Relaxed surfaces of KNa3Ga4Se6 (C2/m)

Miller indices refer to the conventional cell with roughly a = 6.9 Å, b = 12.0 Å, c = 8.6 Å, beta = 105.5°. A slab's termination, or an adsorbate's site, needn't be the most stable one. Unless it was free, the lattice is the bulk crystal's, which may come from another functional.

A (131) slab (16 Ga, 4 K, 12 Na and 24 Se atoms), relaxed in r2SCAN+rVV10:
56
Lattice="10.3243 0 0 -4.6227 11.0489 0 0 0 25.8196" pbc="T T F"
Se -1.455 5.874 8.094
Na 4.449 10.511 8.209
Se 6.352 0.332 8.255
K 3.26 1.371 8.337
Se -0.065 2.335 8.337
Se 4.703 4.283 8.329
Ga 0.59 4.64 8.31
Ga -0.902 8.196 8.289
Se -2.983 9.399 8.336
Na 5.963 6.808 8.407
Na 7.339 3.074 8.453
Se 3.14 7.8 8.572
Ga 1.206 9.216 8.949
Ga 2.782 5.434 9.013
Ga -0.175 2.068 10.813
Ga -3.283 9.472 10.817
Se 4.97 10.746 11.082
Na 6.658 0.645 11.209
Na 5.182 4.302 11.229
Se 8.046 3.227 11.365
Se 6.388 7.167 11.372
Se 0.73 9.061 11.414
Se 2.351 5.233 11.466
Na 3.574 8.04 11.482
K -0.818 6.151 11.58
Se 3.825 1.606 11.662
Ga 1.776 2.91 12.002
Ga -1.327 10.288 12.001
Ga 7.783 3.261 13.817
Ga 6.263 6.932 13.819
K 0.052 0.02 14.239
Se 5.733 4.566 14.158
Na 1.362 9.18 14.337
Se 7.207 0.938 14.354
Se 4.206 8.159 14.406
Se -1.453 10.053 14.448
Se 1.512 2.944 14.454
Na 4.376 1.869 14.591
Na 2.9 5.526 14.611
Se -0.035 6.474 14.738
Ga -0.591 4.103 15.006
Ga -2.105 7.748 15.003
Ga 6.776 0.737 16.806
Ga 3.729 8.004 16.87
Se 1.795 9.42 17.247
Na 2.219 3.097 17.366
Na -1.027 10.412 17.413
Ga 8.969 1.531 17.51
Se 4.855 1.888 17.491
Se -0.701 3.836 17.482
K 6.298 4.8 17.482
Se -2.406 7.821 17.484
Ga 5.837 9.024 17.53
Se 3.206 5.839 17.565
Na 0.487 6.709 17.611
Se 0.688 0.297 17.725

A (10-1) slab (16 Ga, 4 K, 12 Na and 24 Se atoms), relaxed in r2SCAN+rVV10:
56
Lattice="9.5182 0 0 0 11.9767 0 0 0 25.8273" pbc="T T F"
Se 2.447 5.988 8.024
Na 4.956 0 8.299
K 9.365 0 8.28
Se 2.504 2.146 8.339
Se 6.926 2.143 8.307
Ga 1.05 4.05 8.307
Ga 1.05 7.926 8.307
Se 2.504 9.831 8.339
Se 6.926 9.833 8.307
Na 4.785 4.022 8.388
Na 4.785 7.955 8.388
Se 7.007 5.988 8.579
Ga 8.243 3.934 9.022
Ga 8.243 8.043 9.022
Ga 2.73 1.984 10.815
Ga 2.73 9.993 10.815
Se 4.148 0 11.089
Na 6.482 1.934 11.241
Na 6.482 10.043 11.241
Se 4.221 3.865 11.365
Na 6.448 5.988 11.431
Se 4.221 8.112 11.365
Se 8.69 3.909 11.474
Se 8.69 8.067 11.474
Se 8.76 0 11.584
K 1.727 5.988 11.581
Ga 0.614 1.998 12.011
Ga 0.614 9.979 12.011
Ga 4.401 3.99 13.816
Ga 4.401 7.986 13.816
K 3.287 0 14.246
Se 5.772 5.988 14.243
Na 8.085 0 14.397
Se 5.843 2.079 14.353
Se 5.843 9.898 14.353
Se 0.794 2.123 14.462
Se 0.794 9.853 14.462
Na 8.051 4.054 14.586
Na 8.051 7.922 14.586
Se 0.866 5.988 14.739
Ga 2.284 4.005 15.012
Ga 2.284 7.972 15.012
Ga 6.289 2.054 16.805
Ga 6.289 9.922 16.805
Se 7.525 0 17.248
Na 0.229 1.967 17.439
Na 0.229 10.01 17.439
Ga 3.964 1.938 17.521
Se 2.511 3.842 17.488
Se 7.607 3.845 17.52
Na 0.059 5.988 17.528
K 5.168 5.988 17.547
Se 2.511 8.134 17.488
Se 7.607 8.132 17.52
Ga 3.964 10.039 17.521
Se 2.568 0 17.803

A (021) slab (24 Ga, 6 K, 18 Na and 36 Se atoms), relaxed in r2SCAN+rVV10:
84
Lattice="10.3243 0 0 -1.5324 13.7448 0 0 0 30.1482" pbc="T T F"
K 10.264 0.052 7.98
Se 7.095 0.93 8.191
Se 6.274 7.792 8.157
Na 3.569 8.726 8.748
Na 4.38 1.867 8.832
Se 1.614 2.62 9.005
Se 0.893 9.66 8.977
Ga 7.793 3.023 9.138
Ga 7.041 9.815 9.121
Se 5.81 4.247 9.525
Se 5.078 11.129 9.486
Ga -0.333 3.426 10.105
Ga -1.08 10.233 10.082
Ga 6.334 6.541 10.249
Na 2.853 4.874 10.257
Ga 5.556 13.381 10.311
Na 2.16 11.734 10.351
Se 0.024 5.725 10.789
Se -0.774 12.576 10.845
Se 4.965 0.389 11.32
Se 4.186 7.247 11.282
Na 1.34 8.319 11.601
Na 2.084 1.428 11.674
Ga 8.287 6.711 11.676
Ga 7.502 13.598 11.746
Se 9.591 2.188 12.246
Se 8.851 9.036 12.229
K 6.423 3.059 12.727
K 5.671 9.894 12.71
Se 3.282 3.934 13.066
Se 2.533 10.803 13.108
Na 0.479 4.711 13.507
Ga 3.936 6.264 13.528
Na -0.286 11.534 13.552
Ga 3.176 13.125 13.572
Se 7.999 5.687 13.919
Se 7.228 12.542 13.952
Se 2.636 0.391 14.409
Se 1.875 7.274 14.399
Ga 5.902 6.494 14.94
Ga 5.14 13.358 14.983
Na 10.085 1.137 15.074
Na 9.319 8.01 15.074
Ga 3.173 2.661 15.165
Ga 2.411 9.526 15.208
Se 7.209 1.884 15.739
Se 6.438 8.745 15.749
Se 1.085 3.477 16.196
Se 0.314 10.332 16.23
Ga 5.137 2.894 16.577
Na 8.599 4.485 16.596
Ga 4.377 9.755 16.62
Na 7.834 11.308 16.641
Se 5.78 5.216 17.041
Se 5.031 12.086 17.082
K 2.642 6.125 17.438
K 1.89 12.96 17.421
Se 0.255 0.087 17.902
Se -0.537 6.983 17.919
Ga 0.812 2.421 18.402
Na 7.761 0.847 18.474
Na 6.973 7.701 18.547
Ga 0.026 9.308 18.472
Se 4.88 1.885 18.828
Se 4.127 8.773 18.866
Se 9.088 3.443 19.303
Se 8.289 10.294 19.359
Ga 2.757 2.638 19.837
Na 6.153 4.285 19.797
Ga 1.98 9.478 19.899
Na 5.46 11.145 19.891
Ga 8.646 12.593 20.043
Ga 9.393 5.786 20.066
Se 2.503 11.772 20.623
Se 3.235 4.89 20.662
Ga 1.272 6.205 21.027
Ga 0.52 12.996 21.01
Se 6.699 13.399 21.143
Se 7.42 6.359 21.171
Na 5.466 0.407 21.316
Na 4.744 7.293 21.401
Se 2.751 1.345 21.957
Se 2.039 8.227 21.992
K 9.906 2.222 22.168

A (11-1) slab (16 Ga, 4 K, 12 Na and 24 Se atoms), relaxed in r2SCAN+rVV10:
56
Lattice="9.5182 0 0 -3.3429 13.4195 0 0 0 26.3648" pbc="T T F"
Na 3.114 7.217 7.886
K 6.046 13.374 7.94
Se 5.209 8.835 8.573
Se 2.484 1.88 8.688
Se 6.977 1.873 8.697
Se 0.78 8.597 8.737
Ga 1.065 3.611 9.507
Ga -0.618 10.369 9.513
Na 4.815 3.452 9.563
Na 3.041 10.337 9.701
Ga 8.264 3.208 10.1
Se 2.504 5.455 10.08
Ga 6.59 9.918 10.099
Se 0.766 12.179 10.126
Se 7.029 5.25 10.629
Ga 2.69 0.651 10.837
Ga 1.036 7.344 10.85
Se 5.364 11.954 10.751
Na 4.835 7.172 11.133
Na 6.454 0.446 11.203
Ga -1.088 6.794 11.891
Ga 0.594 0.154 11.967
Se 4.17 2.096 12.169
Se 2.554 8.763 12.183
Se 8.687 2.106 12.329
Se 7.021 8.775 12.26
Na 6.409 4.008 13.131
K 1.658 4.017 13.18
K 0.014 10.652 13.185
Na 4.781 10.66 13.234
Se 2.503 12.563 14.035
Se 4.169 5.893 14.105
Se -0.882 5.905 14.182
Se -2.499 12.572 14.195
Ga 4.42 1.094 14.398
Ga 2.759 7.874 14.474
Na 8.079 0.803 15.162
Na 6.355 7.496 15.232
Ga 2.324 0.598 15.528
Ga 0.635 7.324 15.515
Se 5.826 2.714 15.614
Se 4.161 9.418 15.735
Se 0.906 2.49 16.239
Ga 4.6 4.75 16.265
Se -0.833 9.213 16.284
Ga 2.926 11.461 16.265
Na 8.149 4.331 16.664
Na 6.375 11.216 16.802
Ga 2.289 4.3 16.852
Ga 0.607 11.057 16.858
Se 0.891 6.071 17.628
Se -0.813 12.788 17.677
Se 4.213 12.796 17.667
Se 5.981 5.833 17.791
K 5.143 1.295 18.425
Na -1.442 7.452 18.479
